Relaxed surfaces of SiGe3O8Sr12 (I23)

Miller indices refer to the conventional cell with roughly a = 10.2 Å. A slab's termination, or an adsorbate's site, needn't be the most stable one. Unless it was free, the lattice is the bulk crystal's, which may come from another functional.

A (110) slab (6 Ge, 16 O, 2 Si and 24 Sr atoms), relaxed in r2SCAN with the first 19 atoms held:
48
Lattice="8.8492 0 0 -2.9497 8.3431 0 0 0 29.59" pbc="T T F"
O 1.393 1.97 12.802
Ge 5.899 2.086 13.002
Sr 2.622 4.322 12.975
Ge 0 6.257 13.002
Sr -2.699 8.084 13.028
O 4.343 6.142 13.202
Sr 3.201 1.149 14.571
Sr 5.959 4.888 14.665
Sr 0.017 2.787 14.925
Sr 3.201 7.453 15.019
O 2.405 3.401 15.279
Sr 0.017 6.327 16.26
Ge 0 0 16.615
O 4.343 0.231 16.615
O -1.23 4.172 16.615
Si 2.95 4.172 16.615
O 4.585 4.172 16.615
O 2.405 5.714 16.615
Sr 5.959 2.125 16.969
Sr 0.464 2.777 8.103
Sr 3.322 6.996 8.102
O 7.745 0.606 8.286
O -2.167 7.029 8.924
Sr 5.82 2.115 9.113
O -1.263 3.85 9.38
O 1.721 8.2 9.439
Si 5.83 8.308 9.423
Ge 2.906 4.269 9.498
Sr 0.019 6.195 9.499
O 0.822 1.241 9.892
Sr 5.704 5.318 10.728
O 4.968 7.732 10.688
Sr 2.956 1.322 10.917
Sr -0.303 3.045 11.45
Sr 2.776 7.513 11.59
O 2.378 3.441 17.966
Sr 5.964 5.533 18.126
Sr 2.624 0.964 18.224
Sr -0.018 3.32 18.716
Sr 2.689 7.217 18.674
Ge -0.155 6.282 19.964
Ge 5.795 2.04 20.147
O 4.587 6 20.093
Sr 2.989 3.967 20.275
Sr 8.615 0.106 20.351
O 1.654 1.744 20.384
Sr 6.339 4.839 21.454
Sr 3.372 0.54 21.578

A (100) slab (6 Ge, 16 O, 2 Si and 24 Sr atoms), relaxed in r2SCAN:
48
Lattice="10.2182 0 0 0 10.2182 0 0 0 25.335" pbc="T T F"
Sr 4.922 2.544 7.731
Sr 5.296 7.675 7.731
Sr 2.156 0.301 7.928
O 2.716 2.442 7.942
O 7.502 7.776 7.942
Sr 8.062 9.917 7.928
O 5.957 4.028 9.219
O 4.262 6.19 9.219
Ge 5.109 0 9.723
Sr 2.056 3.014 10.119
Sr 8.073 3.077 10.114
Si 5.109 5.109 10.104
Sr 2.146 7.141 10.114
Sr 8.162 7.204 10.119
Ge 0 0 10.177
O 4.012 4.33 11.045
O 6.207 5.888 11.045
Ge 0 5.109 11.097
Sr 5.055 2.415 12.18
Sr 5.163 7.803 12.18
Sr 7.8 0.077 12.306
Sr 2.418 10.141 12.306
O 7.519 2.696 12.442
O 2.699 7.523 12.442
O 2.41 2.414 12.893
O 7.808 7.805 12.893
Sr 2.691 5.032 13.029
Sr 7.528 5.186 13.029
Sr 10.164 2.694 13.155
Sr 0.054 7.524 13.155
Ge 5.109 0 14.238
O 9.121 0.779 14.29
O 1.097 9.439 14.29
Si 0 0 15.231
Sr 2.963 2.032 15.221
Sr 7.165 2.095 15.216
Ge 5.109 5.109 15.158
Sr 3.053 8.123 15.216
Sr 7.255 8.186 15.221
Ge 0 5.109 15.612
O 0.847 1.081 16.116
O 9.371 9.137 16.116
O 7.826 2.667 17.393
Sr 7.265 4.808 17.407
Sr 2.953 5.411 17.407
O 2.393 7.552 17.393
Sr 10.031 2.565 17.604
Sr 0.187 7.653 17.604

A (211) slab (9 Ge, 24 O, 3 Si and 36 Sr atoms), relaxed in r2SCAN with the first 26 atoms held:
72
Lattice="8.8492 0 0 0 14.4507 0 0 0 27.7099" pbc="T T F"
Sr 2.622 5.275 11.667
Sr 3.201 8.821 11.872
O 5.354 1.335 11.991
Sr 2.966 12.407 11.992
O 5.354 13.115 11.991
Sr 6.151 10.812 12.503
O 1.72 0 12.762
Si 5.899 0 12.762
O 7.535 0 12.762
Ge 5.899 7.225 12.762
Sr 5.572 3.639 12.913
O 1.393 7.225 12.993
Sr 0.06 1.95 13.478
Sr 8.521 5.536 13.707
Sr 0.251 9.269 13.912
Sr 0.06 12.855 14.093
O 5.354 0 14.304
O 7.293 3.412 14.732
O 7.293 11.038 14.732
Ge 2.95 3.613 14.848
Ge 2.95 10.838 14.848
Sr 2.966 0.355 14.917
Sr 3.01 6.871 14.887
Sr 5.916 8.915 15.549
Sr 5.572 12.501 15.838
Sr 6.151 1.595 16.043
Sr 0.275 6.972 7.226
Sr 8.835 0.045 7.356
O 2.302 5.847 7.928
O 2.046 8.456 7.939
Sr 2.37 3.558 8.593
Si 2.887 7.22 8.634
O 4.496 7.364 8.588
O 7.55 7.313 8.821
Sr 2.292 10.748 8.776
Ge 2.769 14.327 8.758
O 7.255 0.002 9.012
Sr 6.011 9.096 9.204
Sr 5.511 12.853 9.481
Sr 6.131 1.992 9.697
Sr 5.934 5.701 9.714
O 2.432 7.19 10.221
O 4.172 3.757 10.368
O 4.309 10.64 10.356
Sr 0.044 14.023 10.745
Ge 8.718 3.702 10.774
Sr 0.036 7.557 10.78
Ge 0.106 10.822 11.045
Sr 2.978 1.631 11.382
O 8.337 5.872 16.141
Sr 5.993 5.198 16.175
O 8.34 8.529 16.267
Sr 0.272 3.569 16.576
Ge 0.074 0.143 16.976
Si 0.002 7.167 17.005
O 1.638 7.069 17.096
O 4.712 7.127 17.057
O 4.439 0.076 17.245
Sr 8.388 10.876 17.273
Sr 2.8 9.224 17.704
Sr 3.269 2.019 18.108
Sr 2.566 12.655 18.133
Sr 3.128 5.451 18.175
O 8.199 7.07 18.511
O 1.403 10.783 18.494
Ge 5.412 10.885 18.51
Ge 6.088 3.425 18.924
O 1.312 3.74 18.852
Sr 6.013 7.907 18.994
Sr 6.011 13.906 18.98
Sr 8.781 1.841 19.562
Sr 8.507 5.207 19.854

A (301) slab (12 Ge, 32 O, 4 Si and 48 Sr atoms), relaxed in r2SCAN with the first 38 atoms held:
96
Lattice="10.2182 0 0 5.1091 16.1564 0 0 0 28.3251" pbc="T T F"
Sr 12.503 10.701 11.876
O 14.383 14.12 11.95
Sr 2.787 2.275 11.974
Sr 7.432 2.401 12.016
O 2.696 4.757 12.368
Sr 5.176 5.176 12.412
Si 5.109 12.925 12.547
Ge 10.218 12.925 12.547
Sr 10.285 4.518 12.682
O 7.805 4.937 12.726
Sr 2.322 7.293 13.078
Sr 7.896 7.419 13.12
O 4.165 11.731 13.144
Sr 12.503 15.149 13.218
Sr 7.933 15.107 13.344
O 6.053 13.522 13.741
Sr 5.043 9.512 13.857
O 7.522 9.873 14.073
Ge 5.109 1.616 14.163
Ge 10.218 1.616 14.163
O 12.631 9.515 14.252
Sr 10.152 9.876 14.468
O 11.163 5.865 14.584
Sr 2.824 4.28 14.981
Sr 7.394 4.238 15.107
O 9.274 7.657 15.181
Sr 13.005 11.969 15.205
Sr 7.432 12.095 15.247
O 12.914 14.451 15.599
Sr 5.176 14.87 15.643
Ge 5.109 6.463 15.778
Si 10.218 6.463 15.778
Sr 10.285 14.212 15.913
O 7.805 14.63 15.957
Sr 7.432 0.83 16.309
Sr 2.787 0.956 16.351
O 9.274 5.268 16.375
Sr 7.394 8.687 16.45
Sr 5.639 5.32 7.146
O 7.346 6.385 8.021
O 6.171 3.067 8.126
Ge 10.215 14.66 8.138
Sr 7.585 1.156 8.476
Sr 2.558 0.993 8.605
O 4.115 4.505 8.838
Sr 7.716 8.501 8.833
Sr 10.192 11.524 8.876
Sr 12.802 8.902 9.032
O 7.808 11.111 9.29
Si 5.132 3.341 9.361
Sr 5.273 11.128 9.457
O 12.89 11.259 9.526
Ge 10.302 2.837 9.77
Sr 8.086 5.154 9.832
O 4.284 2.045 9.891
Sr 2.161 5.254 9.911
Sr 7.686 13.664 9.879
Sr 12.782 13.782 9.895
O 6.053 3.851 10.612
O 7.501 0.162 10.837
Sr 10.16 16.033 10.842
Ge 10.291 8.107 10.877
Ge 5.063 8.252 10.932
O 7.566 15.936 10.99
Sr 10.164 0.139 11.253
O 6.069 12.364 11.345
Sr 7.965 10.706 11.729
Sr 12.93 8.681 16.589
O 11.159 7.025 16.988
Sr 10.201 3.126 17.114
O 2.519 3.427 17.277
Ge 10.183 11.152 17.384
Ge 5.178 11.151 17.48
O 7.459 3.062 17.567
Sr 5.04 3.334 17.567
O 11.042 15.64 17.71
Ge 0.083 0.235 18.392
Sr 7.369 14.122 18.419
Sr 13.115 14.205 18.434
Sr 7.89 5.538 18.457
Sr 2.39 5.648 18.476
O 4.246 1.328 18.646
O 7.726 8.124 18.802
Si 5.136 0.012 19.048
Sr 5.09 8.04 19.033
O 2.695 8.247 19.036
Sr 10.379 8.001 19.101
Sr 7.785 10.465 19.295
Sr 12.724 10.876 19.506
O 9.243 15.002 19.621
Sr 8.077 1.967 19.844
Sr 2.152 2.089 19.779
O 6.292 0.244 20.192
Ge 10.256 4.537 20.166
O 12.435 13.018 20.305
Sr 10.845 14.205 21.243
